Relaxed structures from a DFT study of these cases:
- an O vacancy with added 2 H near the interface of amorphous Al2O3 on amorphous InGa3Zn2O8
- an O vacancy near the interface of amorphous Al2O3 on amorphous InGa3Zn2O8

They can include metastable forms and reference structures, such as a clean host or a free molecule. Learned potentials proposed many of the starting structures, and made any amorphous part.

A periodic cell (Al52Ga30H2In10O157Zn20, charge +2), relaxed in HSE06:
271
Lattice="11 0 0 0 11 0 0 0 25.3497" pbc="T T T"
Ga 8.393 3.82 0.131
O 7.82 9.333 0.235
In 2.557 3.842 0.331
O 0.302 9.851 0.267
Zn 7.429 0.283 0.655
Zn 3.618 0.65 0.698
O 5.588 7.127 0.69
Ga 5.644 5.218 0.938
Ga 9.572 9.07 0.877
Ga 3.466 7.267 1.03
O 8.922 5.385 1.097
O 5.822 3.193 1.19
In 10.941 6.154 1.191
O 1.525 7.649 1.202
O 3.723 5.331 1.309
O 9.103 2.726 1.452
Zn 0.049 2.853 1.583
O 0.422 0.961 1.674
O 2.994 2.324 1.714
O 3.308 10.106 1.811
Zn 1.471 9.611 1.869
O 8.976 10.49 2.118
O 6.306 0.422 2.256
O 9.845 7.768 2.28
O 0.676 4.494 2.373
Zn 8.277 6.402 2.643
Ga 6.07 2.175 2.659
O 5.965 5.466 2.841
O 3.936 7.733 2.811
Ga 10.323 0.35 3.008
Zn 8.852 3.606 3.065
O 7.228 7.94 3.136
Zn 4.243 4.635 3.259
Ga 5.608 7.224 3.446
In 7.271 9.962 3.428
Ga 2.805 2.025 3.496
Ga 3.86 9.908 3.525
O 0.371 9.813 3.558
O 7.35 2.594 3.93
O 4.635 2.686 3.858
Ga 10.614 8.103 3.935
O 0.88 6.782 3.99
Ga 1.104 4.892 4.107
O 8.983 5.194 4.067
O 2.881 0.39 4.208
O 10.013 1.748 4.177
Zn 2.737 7.178 4.339
O 5.431 9.736 4.427
O 1.681 2.962 4.596
O 3.013 5.221 4.642
O 8.509 10.644 4.97
Ga 8.308 1.484 5.119
O 2.959 8.94 5.059
Zn 1.558 10.33 5.094
O 5.16 7.24 5.27
Ga 5.487 2.64 5.543
O 9.897 8.046 5.606
Zn 10.877 2.714 5.729
In 8.14 4.651 5.822
O 6.131 4.315 5.854
O 0.417 4.71 5.864
Ga 4.607 8.872 6.042
O 6.615 1.276 6.068
Zn 4.925 5.738 6.326
O 8.935 2.747 6.402
In 2.382 3.949 6.496
Zn 10.621 6.407 6.527
O 0.49 10.374 6.648
In 8.977 9.577 6.719
O 4.064 2.651 6.755
O 4.479 10.519 6.988
O 6.964 9.239 7.305
Ga 6.25 10.931 7.304
O 1.021 2.499 7.449
O 8.888 5.773 7.356
O 1.164 7.151 7.473
O 3.518 5.306 7.677
Ga 0.731 8.862 7.747
Zn 1.492 0.604 7.763
H 7.091 5.769 7.942
O 4.189 8.147 7.881
O 6.15 5.997 8.044
O 8.813 0.299 8.094
Ga 4.432 2.009 8.428
In 8.07 2.248 8.421
O 10.01 8.905 8.474
O 6.088 1.233 8.678
H 7.242 3.804 8.662
Zn 2.681 6.995 8.73
Ga 3.823 9.924 8.693
O 1.973 9.648 8.819
O 3.139 0.843 8.905
Ga 4.805 5.068 9.02
In 6.064 8.009 9.009
Zn 9.223 5.147 9.098
Ga 0.427 2.77 9.218
O 9.704 3.308 9.472
O 0.229 0.929 9.689
O 4.476 3.394 9.686
O 5.38 9.841 9.748
Ga 9.562 0.012 9.802
O 1.631 4.002 9.875
O 7.74 7.379 9.996
Ga 9.446 8.007 9.977
O 4.63 6.514 10.097
O 10.105 6.331 10.312
Zn 1.884 0.11 10.38
O 8.217 1.143 10.54
Zn 6.283 0.388 10.574
O 1.947 7.036 10.63
Ga 3.04 3.354 10.925
O 9.766 9.56 11.011
In 0.719 5.457 11.257
O 2.935 9.83 11.299
O 2.416 1.752 11.536
In 9.178 2.637 11.736
Zn 7.809 6.344 11.758
Ga 4.397 6.426 11.923
Ga 2.139 8.346 11.938
O 5.297 1.094 12.086
O 10.962 3.634 12.076
O 8.156 4.481 12.112
O 3.55 4.697 12.084
O 6.062 6.966 12.436
Zn 3.711 0.115 12.536
O 10.305 1.083 12.824
Ga 1.09 1.493 12.864
O 8.484 7.897 12.94
Ga 9.84 9.156 12.885
O 3.429 7.537 13.039
O 0.592 8.367 13.03
O 0.682 5.691 13.338
Ga 6.194 1.885 13.449
O 2.008 0.028 13.53
O 8.04 2.127 13.613
Ga 6.747 8.287 13.585
O 6.004 3.699 13.686
Zn 4.13 4.135 13.819
Al 7.827 4.132 13.829
O 6.55 10.08 13.805
Al 0.164 4.099 13.878
O 1.383 2.811 14.033
Al 0.715 7.109 14.325
O 9.714 10.061 14.471
Ga 9.44 0.971 14.604
O 9.53 4.046 14.586
O 7.509 5.646 14.79
Al 3.746 7.542 14.9
O 4.213 5.741 15.017
O 5.527 1.392 15.145
O 5.787 7.643 15.118
O 3.426 9.341 15.131
Al 2.056 10.488 15.186
O 2.1 6.85 15.324
O 10.335 7.314 15.357
Al 6.483 10.871 15.352
O 3.32 3.459 15.532
Al 5.892 5.82 15.635
Al 1.506 2.538 15.824
O 0.846 4.321 15.845
Al 8.777 6.525 15.759
O 8.076 0.411 15.925
O 10.568 1.939 15.865
Al 2.545 5.161 15.867
Al 9.98 9.026 15.98
O 0.718 9.669 16.047
O 2.33 0.986 16.055
O 8.291 8.255 16.095
Al 4.822 2.728 16.198
Al 9.85 3.586 16.381
O 5.858 4.158 16.487
O 5.783 9.824 16.556
Al 6.636 8.238 16.761
Al 4.121 9.384 16.781
O 9.051 5.202 16.935
O 8.161 2.896 16.963
O 4.093 7.661 17.01
O 6.761 6.396 17.179
Al 7.382 4.445 17.365
Al 8.05 1.239 17.494
O 2.649 5.317 17.608
O 4.39 1.967 17.682
O 2.949 10.225 17.655
O 1.629 2.595 17.77
Al 1.204 9.643 17.781
Al 2.764 1.053 17.924
O 10.271 9.142 18.1
O 10.418 3.495 18.191
Al 2.93 6.988 18.151
O 6.629 0.636 18.345
O 1.481 7.981 18.253
Al 1.288 4.353 18.357
O 9.459 0.846 18.487
Al 0.019 1.831 18.544
O 6.938 8.547 18.486
O 0.986 0.236 18.587
O 0.225 5.747 18.61
Al 9.565 5.076 18.949
Al 7.349 6.847 18.944
Al 10.844 7.453 18.968
O 7.603 4.798 19.085
O 9.095 6.878 19.085
Al 5.227 1.563 19.218
Al 9.559 10.277 19.343
Al 6.478 10.077 19.397
O 4.818 9.367 19.641
O 3.489 0.95 19.679
O 3.566 6.809 19.767
O 6.058 2.917 20.131
O 2.013 4.249 20.058
O 6.064 6.451 20.105
O 8.069 10.098 20.227
O 0.581 1.911 20.256
Al 1.09 0.162 20.479
Al 6.248 4.705 20.509
O 5.811 0.467 20.63
Al 5.008 7.846 20.629
O 2.203 9.75 20.598
O 9.887 4.695 20.669
O 0.275 7.504 20.689
Al 3.879 10.479 20.67
Al 3.054 5.505 20.812
O 10.546 10.331 20.771
Al 1.443 3.036 21.229
O 4.475 4.603 21.388
Al 6.671 1.82 21.462
Al 0.152 5.82 21.524
Al 1.83 8.146 21.52
O 6.344 8.608 21.608
O 8.348 2.317 21.95
O 1.908 6.258 21.911
O 3.689 8.193 21.884
Al 7.72 9.567 21.883
O 7.291 4.857 22.015
Al 8.967 4.178 22.109
O 1.109 0.395 22.286
O 2.796 2.433 22.257
O 0.568 4.007 22.366
O 4.024 10.923 22.481
Al 4.244 3.374 22.632
Al 10.737 10.152 22.579
O 9.206 9.037 22.711
O 5.719 2.426 22.839
O 9.899 6.003 22.779
O 7.219 0.071 22.87
Al 2.592 0.804 23.034
O 0.931 8.811 23.043
Al 8.549 1.337 23.439
Al 6.67 5.752 23.411
O 5.102 6.382 23.437
Al 9.339 7.449 23.522
Al 4.285 7.887 23.48
Al 5.482 10.784 23.509
O 10.049 0.453 23.875
O 9.375 3.703 23.881
Al 0.129 3.96 24.021
O 7.668 7.093 24.024
O 5.437 9.128 24.152
O 4.145 3.482 24.402
O 2.212 0.515 24.698
Al 5.789 2.579 24.741
O 2.976 7.935 24.67
O 7.591 1.914 24.833
O 6.722 4.553 24.787
Al 1.147 8.343 24.773
O 5.227 0.831 24.929
O 0.662 2.578 25.005
O 0.999 5.123 25.015
O 10.345 7.674 24.977
Al 6.631 8.155 25.027
Al 0.484 0.711 25.171

A periodic cell (Al52Ga30H2In10O157Zn20, charge +2), relaxed in HSE06:
271
Lattice="11 0 0 0 11 0 0 0 25.3497" pbc="T T T"
Ga 8.361 3.87 0.174
O 7.822 9.35 0.198
O 0.282 9.882 0.25
In 2.545 3.886 0.354
Zn 7.34 0.259 0.566
Zn 3.6 0.678 0.66
O 5.593 7.189 0.685
Ga 5.548 5.233 0.932
Ga 9.563 9.082 0.876
Ga 3.439 7.312 0.977
O 3.688 5.444 1.112
O 8.912 5.446 1.091
O 5.797 3.182 1.189
In 10.93 6.173 1.155
O 1.505 7.687 1.168
O 9.056 2.811 1.524
Zn 0.002 2.874 1.604
O 0.399 0.98 1.679
O 2.973 2.313 1.664
Zn 1.466 9.667 1.841
O 3.303 10.13 1.761
O 8.997 10.483 2.11
O 6.287 0.372 2.194
O 0.694 4.522 2.348
O 9.866 7.763 2.28
Ga 6.068 2.117 2.618
Zn 8.275 6.376 2.701
O 5.986 5.512 2.776
O 3.921 7.796 2.766
Ga 10.315 0.361 3.022
O 7.255 7.969 3.094
Zn 8.792 3.619 3.189
Ga 5.612 7.286 3.324
Ga 2.823 2.012 3.44
In 7.304 9.984 3.394
Ga 3.867 9.896 3.47
O 0.396 9.829 3.558
O 4.652 2.536 3.864
O 7.312 2.498 3.928
Zn 4.744 4.572 3.863
Ga 10.677 8.111 3.894
Ga 1.252 4.86 4.051
O 0.933 6.779 4.065
O 2.884 0.372 4.168
O 10.022 1.773 4.175
O 8.773 5.199 4.228
Zn 2.825 7.164 4.339
O 5.452 9.752 4.367
O 1.735 2.955 4.562
O 3.088 5.21 4.664
O 8.569 10.659 4.923
O 3.009 8.94 5.061
Zn 1.599 10.308 5.085
Ga 8.323 1.496 5.153
O 5.183 7.223 5.173
Ga 5.446 2.437 5.578
O 5.869 4.267 5.591
O 9.975 8.056 5.588
Zn 10.848 2.812 5.684
O 0.511 4.702 5.806
In 7.872 4.668 6.005
Ga 4.703 8.886 5.97
O 6.674 1.216 6.156
O 8.934 2.848 6.344
Zn 10.857 6.428 6.325
Zn 4.934 5.875 6.446
In 2.44 3.917 6.484
In 9.068 9.597 6.649
O 0.59 10.362 6.693
O 4.032 2.504 6.776
O 4.682 10.439 7.039
O 9.09 5.854 7.344
O 7.102 9.067 7.269
O 0.995 2.538 7.438
H 8.556 6.651 7.439
O 1.19 7.14 7.531
Ga 6.489 10.832 7.459
Zn 1.548 0.687 7.685
O 3.525 5.22 7.726
O 4.277 8.016 7.771
Ga 0.822 8.864 7.799
O 6.313 5.748 7.89
O 8.613 0.281 7.992
Ga 4.442 1.873 8.448
In 7.864 2.47 8.408
O 10.069 9.033 8.535
Zn 2.775 6.92 8.697
Ga 3.937 9.773 8.665
O 6.062 1.103 8.799
O 3.122 0.704 8.851
Ga 4.997 4.914 8.927
In 6.166 7.757 8.854
O 2.117 9.407 8.932
Ga 0.347 2.748 9.186
Zn 9.057 5.185 9.267
O 0.196 0.862 9.605
O 9.645 3.299 9.576
Ga 9.541 10.875 9.616
O 4.465 3.291 9.666
O 5.495 9.604 9.722
O 7.936 7.138 9.856
O 1.58 3.889 9.973
O 4.834 6.357 10.033
Ga 9.599 7.954 9.999
O 10.346 6.316 10.229
Zn 1.891 0.032 10.312
Zn 6.319 0.196 10.601
O 8.254 0.875 10.586
O 2.281 6.933 10.769
Ga 3.073 3.268 10.918
O 9.805 9.491 11.024
In 0.86 5.414 11.279
O 2.953 9.83 11.341
O 2.411 1.669 11.537
In 9.282 2.283 11.697
Zn 7.61 6.54 11.737
Ga 4.211 6.476 11.774
Ga 2.153 8.378 12.012
O 5.333 1.051 12.059
O 3.509 4.662 12.06
H 9.228 4.679 12.11
O 10.624 3.791 12.155
O 8.238 4.722 12.175
O 5.9 7.083 12.394
Zn 3.79 0.051 12.569
O 10.406 0.942 12.885
Ga 1.199 1.34 12.937
O 8.378 7.962 12.943
Ga 9.808 9.149 12.89
O 0.559 8.322 13.013
O 3.398 7.536 13.112
O 0.763 5.647 13.349
Ga 6.223 1.86 13.409
O 8.091 2.139 13.534
O 6.062 3.693 13.58
Ga 6.632 8.334 13.593
O 2.119 10.928 13.613
Zn 4.199 4.199 13.779
O 6.464 10.126 13.822
Al 0.125 4.097 13.918
Al 7.827 4.132 13.867
O 1.314 2.777 13.983
Al 0.738 7.083 14.322
O 9.685 10.019 14.506
O 9.489 4.078 14.642
Ga 9.465 0.919 14.66
O 7.476 5.645 14.809
Al 3.749 7.546 14.944
O 4.214 5.743 15.035
O 5.528 1.432 15.121
O 5.793 7.651 15.157
O 3.497 9.321 15.22
O 10.329 7.275 15.322
Al 2.135 10.451 15.297
O 2.094 6.856 15.369
Al 6.435 10.89 15.383
O 3.309 3.462 15.472
Al 5.877 5.843 15.677
Al 1.49 2.554 15.796
O 0.839 4.318 15.793
Al 2.541 5.152 15.849
Al 8.773 6.499 15.759
O 8.041 0.441 15.915
O 10.547 1.948 15.872
O 2.317 1.019 16.048
Al 9.997 8.979 15.996
O 8.316 8.221 16.141
O 0.723 9.643 16.053
Al 4.791 2.737 16.186
Al 9.798 3.575 16.415
O 5.84 4.156 16.475
O 5.804 9.816 16.597
Al 6.67 8.239 16.8
Al 4.158 9.346 16.91
O 8.123 2.897 16.985
O 9.021 5.2 16.963
O 4.098 7.618 17.059
O 6.739 6.387 17.215
Al 7.347 4.449 17.391
Al 8.006 1.234 17.514
O 2.629 5.283 17.597
O 2.9 10.244 17.596
O 4.373 1.97 17.669
O 1.606 2.61 17.758
Al 1.18 9.633 17.797
Al 2.739 1.073 17.914
Al 2.893 6.95 18.15
O 10.265 9.133 18.096
O 10.396 3.497 18.192
O 1.47 7.974 18.265
O 6.603 0.623 18.369
O 9.454 0.851 18.448
Al 1.272 4.349 18.374
Al 0.003 1.834 18.529
O 6.938 8.528 18.532
O 0.963 0.242 18.573
O 0.207 5.747 18.592
Al 9.549 5.078 18.96
Al 7.336 6.829 18.984
Al 10.828 7.446 18.98
O 7.578 4.797 19.111
O 9.082 6.874 19.11
Al 5.211 1.545 19.209
Al 9.563 10.298 19.322
O 4.72 9.37 19.515
Al 6.449 10.012 19.508
O 3.451 0.953 19.657
O 3.537 6.782 19.762
O 6.041 2.894 20.136
O 1.981 4.261 20.075
O 6.034 6.444 20.131
O 0.56 1.922 20.237
O 8.089 10.201 20.219
Al 1.08 0.175 20.463
Al 6.215 4.687 20.532
Al 4.951 7.851 20.544
O 5.744 0.443 20.634
O 2.177 9.755 20.576
Al 3.855 10.479 20.646
O 9.88 4.7 20.673
O 0.267 7.49 20.693
O 10.548 10.326 20.75
Al 3.037 5.501 20.84
Al 1.408 3.036 21.234
O 6.331 8.774 21.349
O 4.455 4.587 21.395
Al 6.663 1.787 21.467
Al 0.145 5.816 21.546
Al 1.808 8.161 21.515
O 3.69 8.225 21.838
O 8.336 2.347 21.932
O 1.902 6.273 21.934
Al 7.728 9.631 21.854
O 7.265 4.862 22.025
Al 8.944 4.196 22.112
O 2.771 2.436 22.241
O 1.083 0.42 22.261
O 0.539 4.009 22.375
O 3.984 10.927 22.466
Al 4.224 3.352 22.635
Al 10.716 10.182 22.564
O 9.182 9.056 22.688
O 7.205 0.127 22.825
O 5.701 2.407 22.834
O 9.873 6.007 22.78
Al 2.56 0.813 23.022
O 0.905 8.838 23.021
Al 8.562 1.417 23.446
Al 6.64 5.757 23.419
O 5.088 6.424 23.393
Al 4.265 7.923 23.448
Al 9.321 7.468 23.506
Al 5.463 10.823 23.461
O 10.033 0.481 23.854
O 9.335 3.697 23.894
Al 0.095 3.956 24.032
O 7.644 7.116 23.975
O 5.481 9.141 24.04
O 4.12 3.452 24.396
O 2.963 8.031 24.63
O 2.179 0.529 24.679
Al 5.773 2.59 24.748
O 7.579 1.937 24.839
O 6.684 4.578 24.802
Al 1.128 8.39 24.756
O 5.236 0.82 24.915
O 0.614 2.587 25.02
O 0.967 5.136 24.991
O 10.325 7.707 24.956
Al 6.627 8.176 25
Al 0.46 0.738 25.176

A periodic cell (Al52Ga30H2In10O157Zn20, charge +1, net moment 1 μB), relaxed in HSE06:
271
Lattice="11 0 0 0 11 0 0 0 25.3497" pbc="T T T"
Ga 8.363 3.893 0.176
O 7.852 9.359 0.177
O 0.283 9.887 0.242
In 2.542 3.9 0.365
Zn 7.511 0.3 0.641
Zn 3.592 0.678 0.664
O 5.592 7.196 0.655
Ga 5.546 5.239 0.928
Ga 9.578 9.077 0.867
Ga 3.45 7.332 0.973
O 3.689 5.461 1.105
O 8.927 5.464 1.076
O 5.793 3.19 1.183
In 10.949 6.18 1.158
O 1.514 7.699 1.154
O 9.046 2.819 1.517
Zn 10.994 2.875 1.609
O 0.388 0.98 1.684
O 2.967 2.314 1.655
O 3.302 10.117 1.747
Zn 1.459 9.68 1.847
O 8.994 10.519 2.079
O 6.3 0.374 2.166
O 0.722 4.518 2.32
O 9.87 7.775 2.266
Ga 6.055 2.112 2.608
Zn 8.279 6.376 2.699
O 5.986 5.519 2.766
O 3.934 7.802 2.761
Ga 10.305 0.372 3.045
O 7.255 7.984 3.051
Zn 8.793 3.597 3.211
Ga 5.622 7.29 3.33
Ga 2.812 2.014 3.434
In 7.299 9.995 3.397
Ga 3.865 9.888 3.462
O 0.385 9.837 3.556
O 4.642 2.531 3.852
O 7.298 2.49 3.915
Zn 4.745 4.571 3.859
Ga 10.679 8.107 3.889
Ga 1.26 4.86 4.038
O 0.943 6.78 3.999
O 2.874 0.365 4.143
O 10.002 1.815 4.163
O 8.751 5.2 4.22
Zn 2.822 7.17 4.33
O 5.453 9.762 4.359
O 1.73 2.966 4.548
O 3.092 5.222 4.661
O 8.596 10.677 4.896
O 3.023 8.939 5.058
Zn 1.606 10.302 5.09
Ga 8.301 1.509 5.167
O 5.215 7.228 5.171
Ga 5.423 2.426 5.576
O 5.844 4.257 5.581
O 9.96 8.038 5.569
Zn 10.814 2.837 5.699
O 0.499 4.717 5.781
In 7.836 4.702 6.012
Ga 4.728 8.889 5.974
O 6.655 1.206 6.143
O 8.897 2.876 6.34
Zn 10.832 6.423 6.339
Zn 4.901 5.88 6.436
In 2.424 3.921 6.49
In 9.062 9.59 6.636
O 0.583 10.36 6.69
O 4.009 2.487 6.772
O 4.69 10.435 7.047
O 7.087 9.05 7.237
O 0.962 2.552 7.432
O 9.085 5.853 7.356
H 8.561 6.657 7.458
O 1.181 7.139 7.517
Ga 6.508 10.833 7.472
Zn 1.546 0.709 7.647
O 3.522 5.22 7.734
O 6.314 5.739 7.847
O 4.287 8 7.762
Ga 0.815 8.866 7.803
O 8.564 0.265 7.984
Ga 4.422 1.851 8.444
In 7.8 2.525 8.445
O 10.06 9.041 8.541
Zn 2.765 6.925 8.681
Ga 3.94 9.757 8.665
O 3.096 0.683 8.845
O 6.037 1.086 8.811
In 6.179 7.742 8.841
Ga 5.015 4.896 8.911
O 2.128 9.353 8.946
Ga 0.334 2.739 9.193
Zn 9.072 5.186 9.283
O 0.171 0.857 9.617
O 9.642 3.3 9.607
Ga 9.513 10.871 9.607
O 4.461 3.277 9.656
O 5.494 9.579 9.731
O 7.947 7.111 9.854
O 1.577 3.874 9.978
O 4.899 6.321 10.042
Ga 9.604 7.952 10.005
O 10.371 6.321 10.239
Zn 1.857 0 10.29
Zn 6.313 0.176 10.604
O 8.236 0.869 10.598
O 2.327 6.922 10.781
Ga 3.077 3.257 10.912
O 9.789 9.487 11.039
In 0.879 5.407 11.284
O 2.941 9.835 11.343
O 2.42 1.656 11.546
In 9.283 2.278 11.689
Zn 7.595 6.537 11.73
Ga 4.204 6.475 11.756
Ga 2.159 8.377 12.017
O 5.338 1.053 12.064
O 3.51 4.653 12.06
H 9.221 4.679 12.117
O 10.624 3.789 12.167
O 8.232 4.721 12.189
O 5.891 7.083 12.405
Zn 3.764 0.088 12.539
O 10.397 0.945 12.899
Ga 1.191 1.336 12.931
Ga 9.803 9.135 12.893
O 8.379 7.939 12.967
O 0.563 8.315 13.024
O 3.398 7.531 13.123
Ga 6.226 1.856 13.415
O 0.785 5.636 13.363
O 8.092 2.144 13.547
O 6.061 3.688 13.603
Ga 6.631 8.329 13.595
O 2.111 10.928 13.619
Zn 4.199 4.2 13.775
O 6.482 10.121 13.834
Al 0.127 4.09 13.917
Al 7.83 4.123 13.875
O 1.309 2.767 13.993
Al 0.748 7.076 14.326
O 9.687 10.011 14.512
Ga 9.468 0.915 14.662
O 9.496 4.084 14.653
O 7.476 5.632 14.826
Al 3.75 7.542 14.943
O 4.213 5.737 15.045
O 5.533 1.427 15.131
O 5.795 7.645 15.167
O 3.494 9.315 15.234
O 10.338 7.268 15.328
Al 2.134 10.447 15.296
O 2.097 6.853 15.386
Al 6.441 10.887 15.389
O 3.31 3.456 15.478
Al 5.876 5.837 15.684
Al 1.492 2.547 15.8
O 0.842 4.31 15.81
Al 8.782 6.491 15.755
O 8.046 0.437 15.923
O 10.549 1.943 15.887
Al 2.544 5.146 15.855
Al 10 8.973 15.992
O 2.318 1.011 16.058
O 0.725 9.641 16.062
Al 4.794 2.733 16.188
O 8.323 8.209 16.151
Al 9.806 3.576 16.419
O 5.837 4.153 16.49
O 5.806 9.812 16.603
Al 6.673 8.233 16.802
Al 4.16 9.342 16.918
O 8.128 2.898 16.99
O 9.026 5.201 16.973
O 4.106 7.615 17.073
O 6.737 6.382 17.225
Al 7.35 4.45 17.394
Al 8.01 1.235 17.517
O 2.633 5.278 17.604
O 2.905 10.239 17.611
O 4.374 1.966 17.672
O 1.61 2.606 17.765
Al 1.183 9.631 17.803
Al 2.742 1.068 17.918
O 10.27 9.131 18.108
O 10.401 3.498 18.198
Al 2.895 6.947 18.151
O 1.472 7.971 18.269
O 6.607 0.623 18.37
Al 1.27 4.348 18.372
O 9.456 0.853 18.453
Al 0.006 1.833 18.528
O 6.943 8.527 18.534
O 0.963 0.24 18.575
O 0.208 5.749 18.592
Al 9.551 5.078 18.96
Al 7.337 6.827 18.987
Al 10.829 7.447 18.984
O 7.582 4.794 19.115
O 9.083 6.873 19.119
Al 5.213 1.542 19.21
Al 9.567 10.3 19.327
O 4.721 9.367 19.514
Al 6.451 10.006 19.514
O 3.449 0.952 19.662
O 3.536 6.782 19.765
O 6.045 2.889 20.137
O 1.977 4.263 20.077
O 6.033 6.44 20.129
O 0.562 1.923 20.238
O 8.092 10.207 20.221
Al 1.085 0.178 20.464
Al 6.216 4.683 20.533
Al 4.952 7.849 20.543
O 5.74 0.439 20.631
O 2.177 9.754 20.573
Al 3.858 10.476 20.65
O 9.884 4.699 20.672
O 0.269 7.489 20.696
Al 3.037 5.5 20.84
O 10.551 10.331 20.753
Al 1.411 3.035 21.237
O 6.34 8.775 21.336
O 4.454 4.582 21.385
Al 6.663 1.78 21.473
Al 0.148 5.814 21.547
Al 1.811 8.164 21.515
O 3.694 8.235 21.834
O 8.336 2.353 21.926
O 1.905 6.274 21.936
Al 7.728 9.638 21.858
O 7.267 4.868 22.022
Al 8.944 4.201 22.11
O 2.774 2.44 22.244
O 1.089 0.426 22.26
O 0.539 4.009 22.375
O 3.986 10.928 22.465
Al 4.227 3.36 22.639
Al 10.72 10.189 22.567
O 9.185 9.062 22.685
O 7.199 0.142 22.812
O 5.706 2.421 22.832
O 9.868 6.007 22.774
Al 2.566 0.816 23.027
O 0.91 8.845 23.016
Al 8.563 1.434 23.445
Al 6.643 5.766 23.416
O 5.09 6.428 23.355
Al 4.278 7.93 23.443
Al 9.325 7.472 23.503
Al 5.462 10.837 23.477
O 10.03 0.487 23.851
O 9.332 3.692 23.888
Al 0.094 3.955 24.033
O 7.646 7.127 23.967
O 5.495 9.149 24.032
O 4.12 3.479 24.395
O 2.973 8.041 24.618
O 2.169 0.529 24.678
O 7.576 1.93 24.84
Al 5.763 2.586 24.753
O 6.69 4.592 24.8
Al 1.139 8.397 24.752
O 5.186 0.849 24.894
O 10.341 7.706 24.942
O 0.603 2.587 25.02
O 0.969 5.141 24.977
Al 6.643 8.195 25.003
Al 0.457 0.743 25.182
